Relaxed point defects in AuAgSc2O4 (R-3m)

Each is one defect in a periodic cell, named by the atoms that it adds and removes. Nearby atoms may have rearranged, and its site needn't be the most stable one. Unless it was free, the lattice is the bulk crystal's, which may come from another functional.

One interstitial Au atom (Ag9Au10O36Sc18, charge +1), loosely relaxed in r2SCAN+rVV10:
73
Lattice="4.8065 8.3251 0 -4.8065 8.3251 0 0 3.7 12.273" pbc="T T T"
Au -3.133 11.068 0.01
O 0.029 5.552 2.008
O -1.58 8.306 2.038
O 1.645 8.297 2.018
O 0.03 11.087 2.041
O 3.213 11.074 2.01
O 1.647 13.845 2.038
O -1.557 13.853 2.03
O 0.044 16.621 2.028
O -3.141 11.06 2.066
Sc 0.01 3.693 2.915
Sc 1.64 6.459 3.029
Sc -3.182 9.201 3.033
Sc 0.051 9.221 2.998
Sc 3.238 9.225 3.02
Sc -1.546 12.031 3.027
Sc 0.047 14.772 3.031
Sc -1.565 6.452 3.054
Sc 1.64 12.004 3.063
O -0.006 1.816 4.063
O -1.531 4.587 4.056
O 1.631 4.649 4.058
O -3.167 7.378 4.075
O 0.039 7.387 4.057
O 3.254 7.377 4.071
O -1.522 10.131 4.131
O 1.636 10.143 4.059
O 0.037 12.931 4.077
Ag -3.49 11.308 5.562
Ag -1.491 4.564 6.115
Ag -3.15 7.382 6.137
Ag -0.097 7.464 6.114
Ag 1.503 10.178 6.119
Ag 0.042 12.915 6.14
Ag -1.38 15.629 6.121
Ag 1.618 5.398 6.238
Ag 4.181 9.836 6.209
Au -1.332 10.019 6.162
O 0.057 7.343 8.175
O -1.491 10.103 8.156
O 1.671 10.137 8.178
O -3.128 12.922 8.213
O 0.052 12.899 8.196
O 3.295 12.894 8.173
O -1.51 15.663 8.178
O 1.669 15.695 8.194
O 0.05 18.435 8.202
Sc 0.075 5.499 9.247
Sc -1.529 8.26 9.249
Sc 1.673 8.274 9.182
Sc -3.146 11.058 9.156
Sc 0.087 11.061 9.248
Sc 3.281 11.053 9.237
Sc 1.674 13.828 9.16
Sc -1.53 13.819 9.271
Sc 0.08 16.605 9.265
O 0.088 3.643 10.221
O -1.544 6.415 10.217
O 1.672 6.454 10.241
O -3.114 9.231 10.22
O 0.083 9.197 10.212
O 3.253 9.194 10.225
O -1.544 11.946 10.221
O 1.681 11.996 10.217
O 0.093 14.743 10.235
Au -1.559 6.428 12.249
Au 0.064 9.222 12.244
Au -3.134 9.224 12.265
Au -4.739 11.982 12.259
Au -1.558 11.975 12.265
Au 1.664 11.995 12.252
Au 0.062 14.766 12.271
Au -1.546 17.533 12.262

O in place of one Ag atom (Ag8Au9O37Sc18, charge -1), loosely relaxed in r2SCAN+rVV10:
72
Lattice="4.8065 8.3251 0 -4.8065 8.3251 0 0 3.7 12.273" pbc="T T T"
Au 0.005 0.029 0.034
Au -3.194 11.117 0.004
Au 0.01 11.111 0.02
Au -1.594 13.891 0.037
Au 1.58 13.88 0.038
O -0.005 5.577 1.973
O -1.584 8.355 2.003
O 1.574 8.353 2.001
O -3.197 11.133 2.042
O 3.184 11.132 2.038
O -0.004 11.098 2.073
O -1.61 13.901 2.069
O 1.598 13.898 2.069
O -0.005 16.636 2.059
Sc -0.007 3.733 3.01
Sc -1.598 6.501 3.019
Sc 1.588 6.5 3.022
Sc -3.207 9.268 2.998
Sc 3.196 9.267 2.996
Sc -0.005 9.275 3.091
Sc -1.575 12.071 3.134
Sc 1.564 12.071 3.14
Sc -0.005 14.777 3.158
O -0.005 1.875 4.069
O -1.578 4.663 4.076
O 1.571 4.663 4.077
O -3.178 7.438 4.078
O -0.002 7.417 4.071
O 3.173 7.438 4.082
O -1.653 10.177 4.092
O 1.646 10.175 4.093
O -0.004 12.969 4.084
Ag -0.008 1.87 6.142
Ag -1.546 4.666 6.145
Ag 1.544 4.669 6.145
Ag -3.19 7.423 6.139
Ag 0.021 7.404 6.147
Ag 3.183 7.417 6.142
Ag -1.96 10.176 6.145
Ag 1.938 10.159 6.143
O -0.011 10.518 6.588
O -0.002 13.058 8.132
O 0 7.436 8.218
O -1.851 10.121 8.181
O 1.841 10.12 8.179
O -3.219 12.951 8.205
O 3.217 12.951 8.206
O -1.612 15.741 8.194
O 1.606 15.741 8.192
O -0.004 18.534 8.211
Sc -0.003 11.098 8.687
Sc 0.002 5.586 9.193
Sc -1.551 13.849 9.183
Sc 1.551 13.848 9.181
Sc 0 16.66 9.181
Sc -1.621 8.331 9.282
Sc 1.62 8.332 9.284
Sc -3.22 11.129 9.331
Sc 3.216 11.129 9.328
O -0.002 9.367 10.109
O -1.613 6.478 10.236
O 1.613 6.477 10.243
O -1.544 11.997 10.156
O 1.539 11.994 10.153
O 0.002 14.839 10.25
O -0.002 3.77 10.282
O -3.241 9.245 10.282
O 3.239 9.247 10.281
Au -0.008 9.325 12.172
Au -1.558 12.031 12.205
Au 1.553 12.019 12.203
Au 3.191 14.818 12.27

O in place of one Ag atom (Ag8Au9O37Sc18, charge -3), loosely relaxed in r2SCAN+rVV10:
72
Lattice="4.8065 8.3251 0 -4.8065 8.3251 0 0 3.7 12.273" pbc="T T T"
Au -1.602 2.79 0.01
Au 1.594 2.793 0.017
Au 4.804 8.329 0.014
Au 0.003 11.135 0.037
Au -1.59 13.872 0.051
Au 1.587 13.866 0.052
O -0.001 5.543 2.002
O -1.599 8.274 1.97
O 1.599 8.276 1.969
O -3.19 11.114 2.05
O 3.187 11.11 2.046
O -0.002 16.597 2.042
O 0.001 11.102 2.068
O -1.617 13.851 2.08
O 1.617 13.851 2.08
Sc -0.002 3.687 3.019
Sc -1.6 6.46 3.049
Sc 1.597 6.46 3.045
Sc -3.2 9.23 3.003
Sc -0.001 9.23 2.986
Sc 3.197 9.23 3.009
Sc 0 14.741 3.133
Sc -1.564 12.023 3.178
Sc 1.565 12.023 3.176
O 0.001 1.835 4.03
O -1.616 10.102 3.985
O 1.618 10.102 3.991
O -1.572 4.621 4.092
O 1.574 4.622 4.091
O -3.184 7.395 4.07
O 0.002 7.397 4.057
O 3.186 7.393 4.074
O 0.002 12.959 4.073
Ag 0.012 7.454 6.142
Ag -1.862 10.075 6.082
Ag 1.836 10.063 6.085
Ag 4.796 10.163 6.14
Ag -1.584 4.61 6.162
Ag 1.586 4.625 6.163
Ag 3.181 7.444 6.158
Ag -3.191 7.457 6.156
O -0.011 11.172 6.592
O -0.005 7.447 8.214
O -1.837 10.084 8.215
O 1.822 10.085 8.21
O -3.217 12.982 8.217
O 3.206 12.98 8.217
O -0.007 13.24 8.209
O -1.624 15.77 8.225
O 1.61 15.77 8.225
O -0.007 18.55 8.229
Sc -0.008 11.192 8.513
Sc -0.001 5.595 9.2
Sc -1.562 13.901 9.235
Sc 1.555 13.9 9.231
Sc -0.005 16.69 9.174
Sc -1.606 8.384 9.296
Sc 1.598 8.385 9.296
Sc -3.196 11.127 9.287
Sc 3.186 11.129 9.286
O -1.563 12.034 10.148
O 1.551 12.032 10.146
O -0.004 9.355 10.164
O -0.005 3.765 10.265
O -1.59 6.5 10.259
O 1.579 6.5 10.265
O -3.258 9.263 10.306
O 3.246 9.266 10.304
O -0.003 14.901 10.295
Au 0 9.306 12.203
Au -1.572 12.005 12.181
Au 1.56 12 12.179

O in place of one Ag atom (Ag8Au9O37Sc18, charge -2, atomic moments summing to 0.9 μB), loosely relaxed in r2SCAN+rVV10:
72
Lattice="4.8065 8.3251 0 -4.8065 8.3251 0 0 3.7 12.273" pbc="T T T"
Au -0.002 0.023 0.026
Au 1.6 2.797 0.004
Au 0.001 11.123 0.02
Au -1.591 13.882 0.045
Au 1.583 13.873 0.047
O -0.005 5.579 1.986
O -1.591 8.338 1.992
O 1.579 8.337 1.99
O -3.198 11.147 2.038
O 3.185 11.146 2.033
O -0.005 11.117 2.063
O -1.614 13.898 2.076
O 1.603 13.898 2.078
O -0.006 16.631 2.051
Sc -0.007 3.728 3.016
Sc -1.6 6.502 3.031
Sc 1.59 6.501 3.03
Sc -3.207 9.274 2.991
Sc 3.193 9.273 2.99
Sc -0.006 9.279 3.058
Sc -1.572 12.063 3.149
Sc 1.561 12.064 3.149
Sc -0.005 14.78 3.151
O -0.006 1.873 4.044
O -1.643 10.164 4.039
O 1.635 10.164 4.039
O -1.579 4.662 4.083
O 1.571 4.663 4.084
O -3.183 7.44 4.076
O -0.002 7.426 4.069
O 3.175 7.439 4.079
O -0.004 12.978 4.082
Ag -3.19 7.425 6.143
Ag 0.019 7.44 6.146
Ag 3.186 7.417 6.145
Ag -1.97 10.132 6.115
Ag 1.945 10.116 6.113
Ag 4.796 10.183 6.14
Ag -1.552 4.639 6.151
Ag 1.55 4.647 6.151
O -0.011 10.751 6.629
O 0.001 7.429 8.215
O -1.843 10.096 8.208
O 1.838 10.095 8.201
O -3.217 12.948 8.207
O 3.216 12.948 8.208
O -0.001 13.099 8.164
O -1.613 15.737 8.201
O 1.611 15.737 8.2
O -0.001 18.526 8.225
Sc -0.002 11.106 8.664
Sc 0.003 5.576 9.196
Sc -1.553 13.853 9.197
Sc 1.557 13.852 9.195
Sc 0.002 16.659 9.176
Sc -1.614 8.344 9.283
Sc 1.616 8.345 9.284
Sc -3.208 11.11 9.32
Sc 3.208 11.11 9.316
O 0.001 9.352 10.13
O -1.602 6.474 10.238
O 1.604 6.474 10.245
O -1.55 12.002 10.158
O 1.548 11.999 10.154
O 0 3.759 10.275
O -3.248 9.23 10.295
O 3.249 9.232 10.293
O 0.002 14.844 10.259
Au -0.003 9.314 12.184
Au -1.567 12.02 12.2
Au 1.555 12.013 12.197
Au -1.612 6.498 12.269

O in place of one Sc atom (Ag9Au9O37Sc17, charge -3), loosely relaxed in r2SCAN+rVV10:
72
Lattice="4.8065 8.3251 0 -4.8065 8.3251 0 0 3.7 12.273" pbc="T T T"
Au 1.568 2.806 0.007
Au 3.154 5.555 0.015
Au 3.166 11.119 0.04
Au -3.15 5.619 0.077
Au -0.046 11.019 0.119
O -1.577 8.329 2.013
O -0.061 16.658 2.006
O -0.005 5.537 2.058
O 1.578 8.32 2.063
O 3.165 11.118 2.095
O -3.217 11.153 2.055
O -1.639 13.84 2.071
O 1.579 13.808 2.105
O -0.007 11.131 2.157
Sc -3.225 9.262 2.92
Sc -1.613 6.473 3.002
Sc -0.035 14.793 2.975
Sc -0.022 3.702 3.082
Sc 1.584 6.475 3.068
Sc -0.016 9.247 3.07
Sc 3.184 9.248 3.053
Sc -1.621 12.029 3.119
Sc 1.588 12.026 3.158
O -3.247 7.435 3.915
O 0.009 1.821 4.032
O 3.209 7.398 4.05
O 1.573 4.634 4.108
O -1.597 4.651 4.117
O -0.03 7.394 4.086
O -1.654 10.144 4.06
O 1.595 10.146 4.113
O -0.03 12.989 4.116
Ag -3.109 7.359 5.91
Ag -0.009 1.872 6.094
Ag 3.161 7.393 6.113
Ag -1.641 10.155 6.128
Ag 1.573 4.648 6.178
Ag 0.014 7.413 6.179
Ag 1.577 10.173 6.176
Ag 3.205 12.938 6.204
Ag -0.014 12.987 6.176
O -2.629 7.066 7.82
O -1.836 15.637 8.09
O -0.038 18.766 8.066
O -0.006 7.441 8.23
O -1.618 10.174 8.166
O 1.551 10.208 8.201
O 3.164 12.944 8.247
O -3.231 12.982 8.211
O -0.003 12.981 8.2
O 1.159 15.983 8.729
Sc -0.033 5.578 9.174
Sc 1.658 8.341 9.225
Sc -3.274 11.068 9.189
Sc 3.226 11.05 9.217
Sc -1.601 13.97 9.219
Sc -1.714 8.363 9.284
Sc -0.032 11.128 9.274
Sc 1.523 13.967 9.31
O -0.02 3.738 10.24
O -0.03 9.268 10.24
O 1.582 12.044 10.247
O -1.646 12.054 10.196
O -1.597 6.487 10.286
O 1.558 6.49 10.268
O 3.029 9.36 10.315
O -2.976 9.516 10.408
O -0.1 14.482 10.441
Au -1.622 12.04 12.222
Au 4.759 12.045 12.241
Au -0.013 9.256 12.267
Au 1.574 12.023 12.271

O in place of one Sc atom (Ag9Au9O37Sc17, charge -5), relaxed in r2SCAN+rVV10:
72
Lattice="4.8065 8.3251 0 -4.8065 8.3251 0 0 3.7 12.273" pbc="T T T"
Au 1.524 2.758 0.011
Au -3.147 5.609 0.04
Au -0.043 5.582 0.024
Au -1.646 8.342 0.009
Au 4.777 8.373 0.018
Au 3.176 5.566 0.135
O 3.154 11.125 2.001
O -0.052 5.604 2.099
O -1.663 8.341 2.086
O 1.549 8.341 2.071
O -3.253 11.12 2.073
O -0.056 11.14 2.065
O 1.536 13.934 2.11
O -0.041 16.664 2.084
O -1.64 13.928 2.168
Sc -0.064 3.733 3.037
Sc 3.148 9.287 3.037
Sc -1.652 12.056 3.048
Sc 1.56 12.057 3.025
Sc -1.659 6.508 3.137
Sc 1.547 6.517 3.126
Sc -3.259 9.269 3.095
Sc -0.045 9.282 3.055
Sc -0.038 14.847 3.152
O -0.067 1.886 4.054
O -1.653 4.624 4.064
O 1.543 4.635 4.087
O -3.254 7.453 4.146
O -0.046 7.457 4.099
O 3.154 7.473 4.106
O -1.645 10.212 4.07
O 1.561 10.214 4.073
O -0.037 12.956 4.081
Ag -1.64 10.211 6.137
Ag -0.052 12.93 6.136
Ag 1.551 4.627 6.166
Ag 3.148 7.44 6.196
Ag 0.062 7.547 6.211
Ag 1.6 10.185 6.203
Ag 4.754 10.221 6.151
Ag 3.144 12.818 6.183
Ag 1.331 15.92 6.292
O -1.704 6.508 7.383
O 0 18.755 8.144
O -1.603 10.222 8.161
O -0.052 12.911 8.153
O -3.246 12.965 8.194
O -1.825 15.602 8.176
O 0.174 7.626 8.296
O 1.611 10.151 8.266
O 3.093 12.657 8.278
O 1.174 15.98 8.366
Sc -0.168 5.631 8.885
Sc 1.57 14.036 8.934
Sc -1.773 8.271 8.975
Sc -3.259 11.054 9.266
Sc 0.023 11.082 9.302
Sc -1.596 13.936 9.268
Sc 1.705 8.312 9.379
Sc 3.266 10.99 9.359
O -1.641 6.482 10.146
O 0.007 3.775 10.282
O 1.525 6.408 10.281
O -0.023 9.268 10.29
O -1.616 12.029 10.254
O 1.579 12.027 10.267
O 0.028 14.488 10.318
O 3.126 9.286 10.45
O -2.931 9.388 10.354
Au 3.148 14.815 12.177
Au 1.551 12.039 12.269
Au -0.013 14.73 12.27

O in place of one Sc atom (Ag9Au9O37Sc17, charge -4, atomic moments summing to 0.9 μB), loosely relaxed in r2SCAN+rVV10:
72
Lattice="4.8065 8.3251 0 -4.8065 8.3251 0 0 3.7 12.273" pbc="T T T"
Au 1.571 2.772 0.045
Au -1.633 8.33 0.012
Au 4.791 8.338 0.043
Au -0.003 11.038 0.011
Au -3.143 5.595 0.051
Au 3.157 5.569 0.088
O 1.527 8.361 2.036
O 3.133 11.153 2.021
O -0.087 5.61 2.073
O -1.681 8.351 2.084
O -3.27 11.142 2.09
O -0.071 11.16 2.073
O -1.653 13.922 2.129
O 1.527 13.938 2.115
O -0.061 16.682 2.088
Sc -0.078 3.755 3.049
Sc -0.065 9.295 3.041
Sc 3.126 9.3 3.022
Sc -1.683 6.527 3.149
Sc 1.525 6.523 3.067
Sc -3.275 9.283 3.099
Sc -1.668 12.072 3.072
Sc 1.538 12.074 3.052
Sc -0.058 14.853 3.132
O -0.093 1.901 4.055
O -1.665 4.649 4.096
O 1.526 4.669 4.097
O -3.292 7.473 4.14
O -0.055 7.462 4.098
O 3.121 7.475 4.075
O -1.658 10.217 4.078
O 1.541 10.218 4.072
O -0.06 12.979 4.097
Ag 3.067 7.406 6.143
Ag -1.632 10.212 6.139
Ag 4.721 10.316 6.125
Ag -0.068 12.934 6.147
Ag -1.555 4.588 6.206
Ag 1.564 4.645 6.187
Ag 0.015 7.406 6.202
Ag 1.58 10.188 6.168
Ag 1.129 16.09 6.3
O -2.104 6.629 7.327
O -1.802 15.571 8.13
O 0.032 18.734 8.117
O 1.624 10.142 8.217
O -1.56 10.171 8.164
O -3.176 12.924 8.229
O 0.001 12.896 8.163
O 0.134 7.418 8.272
O 3.273 12.773 8.279
O 1.168 16.019 8.444
Sc -1.713 8.248 9.039
Sc 1.614 13.998 8.981
Sc 0.01 5.527 9.166
Sc 1.71 8.29 9.289
Sc -3.209 11.002 9.252
Sc 3.286 10.987 9.288
Sc 0.044 11.068 9.312
Sc -1.53 13.92 9.263
O -1.609 6.462 10.182
O -0.002 9.212 10.241
O 1.634 12.039 10.213
O 0.054 3.693 10.312
O 1.613 6.414 10.313
O -1.579 12.006 10.254
O 0.069 14.493 10.327
O 3.084 9.297 10.391
O -2.903 9.355 10.364
Au 1.572 12.053 12.23
Au 3.148 14.82 12.212
Au -0.048 9.26 12.265

O in place of one Au atom (Ag9Au8O37Sc18, charge +1), loosely relaxed in r2SCAN+rVV10:
72
Lattice="4.8065 8.3251 0 -4.8065 8.3251 0 0 3.7 12.273" pbc="T T T"
Au 1.576 2.881 0.01
Au -1.554 8.228 -0.001
Au -0.041 11.096 0.004
O -3.936 8.846 0.919
O -0.087 16.596 1.885
O 0.019 5.554 2.02
O -1.479 8.289 2.012
O 1.601 8.362 2.013
O 0.007 11.104 2.042
O 3.243 11.116 2.005
O -3.163 11.229 2.021
O -1.568 13.851 2.012
O 1.636 13.894 1.995
Sc -3.192 9.255 2.86
Sc 1.633 6.488 2.996
Sc 1.635 12.041 2.997
Sc 0.037 14.777 3.046
Sc 0.033 3.725 3.095
Sc -1.564 6.485 3.085
Sc 0.022 9.26 3.103
Sc 3.205 9.29 3.051
Sc -1.576 12.037 3.115
O 0.046 1.84 4.008
O -3.188 7.438 4.002
O 3.253 7.425 4.002
O -1.629 10.156 4.033
O -1.592 4.63 4.07
O 1.63 4.672 4.093
O 0.054 7.396 4.081
O 1.644 10.207 4.064
O 0.056 12.972 4.066
Ag -3.216 7.415 6.085
Ag 0.008 7.376 6.145
Ag -1.656 10.154 6.111
Ag 1.615 10.18 6.136
Ag 3.175 12.949 6.14
Ag -0.002 12.954 6.138
Ag -1.597 15.716 6.094
Ag 0.007 18.47 6.096
Ag 1.607 4.649 6.162
O -0.047 7.358 8.202
O -1.661 10.159 8.18
O 1.561 10.158 8.195
O -3.231 12.947 8.22
O -0.064 12.934 8.201
O 3.129 12.943 8.2
O -1.653 15.687 8.172
O 1.552 15.699 8.163
O -0.054 18.455 8.169
Sc -1.65 8.305 9.172
Sc 1.551 8.304 9.173
Sc -0.052 11.071 9.179
Sc -1.655 13.858 9.23
Sc 1.547 13.858 9.202
Sc -0.05 16.626 9.176
Sc -0.058 5.473 9.286
Sc -3.305 11.098 9.26
Sc 3.198 11.102 9.263
O -0.056 3.665 10.192
O -1.669 6.47 10.249
O -3.251 9.209 10.239
O -0.046 9.228 10.225
O 3.162 9.203 10.239
O 1.533 12.015 10.248
O -0.05 14.79 10.245
O 1.556 6.476 10.276
O -1.641 11.99 10.263
Au 1.591 17.562 12.248
Au -0.008 9.241 12.256
Au 1.531 12.091 12.262
Au 3.181 14.795 12.259
Au -1.579 17.485 12.257

O in place of one Au atom (Ag9Au8O37Sc18, charge -1), loosely relaxed in r2SCAN+rVV10:
72
Lattice="4.8065 8.3251 0 -4.8065 8.3251 0 0 3.7 12.273" pbc="T T T"
Au -1.593 2.767 0.003
Au -3.202 5.558 -0.001
Au 1.523 8.342 0.018
Au 0.007 11.101 0.007
Au -1.624 13.786 0.013
O -0.009 5.541 2.039
O -1.606 8.321 2.033
O 1.587 8.323 2.049
O -3.215 11.103 2.035
O 3.194 11.107 2.038
O -1.619 13.861 2.045
O 1.604 13.861 2.033
O 0 11.099 2.052
O -0.008 16.655 2.089
Sc -1.611 6.471 3.044
Sc 1.597 6.473 3.04
Sc -3.255 9.226 2.998
Sc 3.24 9.228 3.002
Sc -0.006 14.848 2.982
Sc -0.008 3.693 3.055
Sc -0.003 9.251 3.061
Sc -1.606 12.021 3.059
Sc 1.598 12.021 3.076
O -0.007 1.874 4.103
O -1.604 4.627 4.098
O 1.592 4.624 4.078
O -3.188 7.383 4.081
O -0.008 7.393 4.068
O 3.178 7.384 4.073
O -1.613 10.17 4.066
O 1.602 10.172 4.097
O -0.005 12.958 4.07
Ag 1.605 4.627 6.136
Ag -3.188 7.398 6.138
Ag -0.009 7.41 6.119
Ag -1.598 10.161 6.115
Ag -0.008 12.966 6.124
Ag -1.61 15.706 6.124
Ag 1.644 10.199 6.165
Ag 4.785 10.195 6.169
Ag 3.2 12.931 6.171
O -0.009 7.436 8.176
O -1.577 10.152 8.174
O 1.663 10.213 8.235
O 3.217 12.94 8.244
O -3.182 12.964 8.198
O -0.007 12.975 8.183
O -1.584 15.708 8.18
O 1.626 15.739 8.202
O -0.005 18.518 8.241
Sc 0.016 5.606 9.167
Sc 1.625 8.347 9.184
Sc -3.152 11.089 9.166
Sc 0.029 11.112 9.187
Sc 1.606 13.878 9.213
Sc 0.004 16.655 9.21
Sc -1.593 8.334 9.278
Sc -1.594 13.883 9.283
Sc 3.265 11.136 9.448
O -1.579 6.472 10.236
O 1.603 6.508 10.221
O 3.201 9.159 10.241
O -3.198 9.275 10.234
O 0.025 9.266 10.222
O -1.576 12.012 10.222
O 1.523 12.069 10.246
O 0.02 14.815 10.237
O 0.227 3.833 10.256
O 4.093 11.605 11.26
Au 1.59 6.458 12.264
Au 0.01 9.25 12.268
Au -1.625 12.019 12.264

O in place of one Au atom (Ag9Au8O37Sc18, charge -3), loosely relaxed in r2SCAN+rVV10:
72
Lattice="4.8065 8.3251 0 -4.8065 8.3251 0 0 3.7 12.273" pbc="T T T"
Au 1.558 2.768 -0.001
Au 1.561 13.603 0.05
Au -1.378 8.509 0.074
O 0.007 5.539 2.037
O 3.242 11.082 2.039
O -1.61 13.85 2.032
O -1.572 8.338 2.127
O 1.618 8.32 2.053
O -3.19 11.104 2.054
O -0.028 11.095 2.081
O 1.627 13.859 2.085
O 0.001 16.676 2.115
Sc -1.592 6.475 3.048
Sc 1.614 6.469 3.031
Sc -3.232 9.23 3.02
Sc 3.258 9.229 3.025
Sc 1.611 12.018 2.996
Sc 0.01 14.846 2.951
Sc 0.015 3.691 3.063
Sc 0.007 9.254 3.071
Sc -1.593 12.016 3.106
O 0.015 1.882 4.126
O -1.585 4.612 4.059
O 1.6 4.633 4.112
O -3.185 7.376 4.062
O 0.028 7.378 4.079
O 3.196 7.369 4.066
O -1.606 10.182 4.14
O 1.622 10.184 4.069
O 0.013 12.966 4.05
Ag -0.008 7.411 6.128
Ag 3.163 7.402 6.112
Ag 1.58 10.187 6.119
Ag 0.002 12.978 6.092
Ag 3.158 12.967 6.102
Ag 1.584 15.709 6.099
Ag -4.784 10.227 6.199
Ag -1.681 10.226 6.22
Ag -3.228 12.924 6.198
O -0.016 13.003 8.127
O 3.088 13.018 8.127
O 1.552 15.72 8.13
O -0.038 7.455 8.169
O 1.537 10.183 8.164
O -1.684 15.771 8.157
O -0.032 18.527 8.248
O -1.706 10.237 8.284
O -3.239 12.968 8.252
Sc -0.062 5.538 9.2
Sc -1.675 8.364 9.165
Sc 1.543 8.36 9.242
Sc -0.068 11.149 9.161
Sc 3.183 11.161 9.199
Sc -1.655 13.902 9.167
Sc -0.049 16.688 9.152
Sc 1.546 13.911 9.258
Sc -3.316 11.17 9.887
O -0.271 3.858 10.175
O -1.648 6.516 10.21
O 1.553 6.51 10.231
O -3.27 9.025 10.238
O -0.06 9.289 10.223
O 3.154 9.279 10.222
O 1.547 12.051 10.21
O -1.428 12.198 10.243
O -0.06 14.843 10.186
O -3.342 11.191 11.78
Au -0.041 9.263 12.26
Au 3.178 9.275 12.257
Au 1.605 12.037 12.26
Au -0.028 14.816 12.258
Au 3.201 14.779 12.253

O in place of one Au atom (Ag9Au8O37Sc18, charge -2, atomic moments summing to 0.9 μB), loosely relaxed in r2SCAN+rVV10:
72
Lattice="4.8065 8.3251 0 -4.8065 8.3251 0 0 3.7 12.273" pbc="T T T"
Au 1.559 2.786 0
Au 1.603 8.34 -0.001
Au -1.377 8.573 0.037
Au 1.512 13.568 0.015
O -0.002 5.541 2.027
O 1.59 8.333 2.047
O -3.205 11.113 2.049
O 3.214 11.102 2.038
O -1.625 13.854 2.026
O -1.57 8.363 2.091
O -0.02 11.094 2.076
O 1.606 13.838 2.055
O -0.007 16.678 2.094
Sc -0.002 14.848 2.948
Sc -1.606 6.482 3.014
Sc 1.599 6.474 3.034
Sc -3.244 9.236 3.014
Sc 3.246 9.234 3.011
Sc 0.002 3.7 3.071
Sc -0.002 9.261 3.114
Sc -1.605 12.021 3.098
Sc 1.598 12.02 3.057
O -3.187 7.379 4.045
O 0 1.882 4.118
O -1.597 4.635 4.065
O 1.592 4.638 4.108
O 0.002 7.379 4.077
O 3.187 7.378 4.052
O -1.618 10.189 4.14
O 1.621 10.18 4.094
O -0.005 12.973 4.057
Ag -0.019 7.401 6.132
Ag 3.154 7.406 6.097
Ag 1.588 10.19 6.145
Ag -0.007 12.984 6.099
Ag 3.165 12.976 6.118
Ag 1.585 15.709 6.091
Ag 0.02 1.906 6.194
Ag 1.571 4.599 6.196
Ag -1.688 10.23 6.224
O -0.01 13 8.138
O 1.556 15.715 8.131
O -1.687 15.774 8.144
O -0.04 7.438 8.179
O 1.549 10.194 8.189
O 3.11 13.006 8.159
O -1.716 10.245 8.298
O -3.239 12.943 8.258
O -0.007 18.542 8.254
Sc -1.653 13.913 9.141
Sc -0.056 16.682 9.128
Sc -0.049 5.525 9.23
Sc -1.667 8.354 9.158
Sc 1.541 8.359 9.245
Sc -0.055 11.147 9.168
Sc 3.203 11.16 9.23
Sc 1.552 13.91 9.259
Sc -3.28 11.151 9.771
O -0.196 3.817 10.222
O -1.645 6.517 10.23
O 1.564 6.509 10.234
O -3.286 9.042 10.228
O -0.064 9.288 10.223
O 3.161 9.27 10.221
O 1.55 12.051 10.233
O -1.456 12.207 10.237
O -0.061 14.844 10.197
O -3.114 11.062 11.796
Au -0.036 9.255 12.257
Au 3.162 9.267 12.256
Au -0.031 14.819 12.265
Au 3.199 14.782 12.266

Ag in place of one O atom (Ag10Au9O35Sc18, charge +1), loosely relaxed in r2SCAN+rVV10:
72
Lattice="4.8065 8.3251 0 -4.8065 8.3251 0 0 3.7 12.273" pbc="T T T"
Au -1.63 8.351 0.014
Au 1.635 8.363 0.012
Au 0.005 11.098 0.01
Au -0.112 15.713 0.341
Ag 0.009 1.425 0.964
O -0.007 5.58 2.033
O -1.68 13.799 2.03
O 1.678 13.845 2.023
O -1.602 8.376 2.059
O 1.613 8.387 2.057
O -3.136 11.198 2.074
O -0.002 11.158 2.063
O 3.163 11.168 2.058
Sc 0 14.756 2.916
Sc 1.598 6.51 3.025
Sc 0.004 9.287 3.001
Sc 0.005 3.774 3.089
Sc -1.596 6.514 3.059
Sc 1.605 12.074 3.09
Sc -3.105 9.328 3.151
Sc 3.111 9.326 3.188
Sc -1.588 12.068 3.155
O 0.006 1.857 4.035
O -3.293 7.45 3.961
O 3.284 7.436 3.964
O -1.587 4.676 4.111
O 1.588 4.686 4.12
O 0.01 7.442 4.06
O -1.567 10.202 4.126
O 1.568 10.219 4.122
O 0.016 13.034 4.076
Ag 0.009 7.389 6.124
Ag -4.796 10.168 6.133
Ag 0.016 12.985 6.15
Ag -1.556 15.722 6.068
Ag 1.548 15.731 6.064
Ag -1.584 4.65 6.174
Ag 1.59 4.655 6.18
Ag -1.582 10.197 6.183
Ag 1.589 10.197 6.182
O -1.592 15.696 8.145
O 1.59 15.698 8.139
O 0.004 7.346 8.183
O -1.599 10.183 8.219
O 1.6 10.176 8.222
O -3.207 12.938 8.227
O -0.001 12.915 8.205
O 3.209 12.934 8.222
O -0.001 18.471 8.197
Sc -1.598 8.305 9.143
Sc 1.599 8.3 9.153
Sc -1.597 13.854 9.205
Sc 1.599 13.853 9.196
Sc 0.003 16.621 9.19
Sc 0.001 5.492 9.31
Sc -3.233 11.098 9.277
Sc 0.001 11.08 9.274
Sc 3.234 11.096 9.269
O -1.635 6.488 10.217
O 1.638 6.485 10.242
O -3.185 9.201 10.218
O 0.001 9.201 10.225
O 3.194 9.192 10.229
O 0.006 14.786 10.238
O -0.003 3.667 10.252
O -1.604 12.023 10.261
O 1.611 12.023 10.259
Au -3.061 9.201 12.243
Au 2.943 14.962 12.229
Au 3.063 9.095 12.254
Au -0.01 9.246 12.26
Au -2.951 14.958 12.259
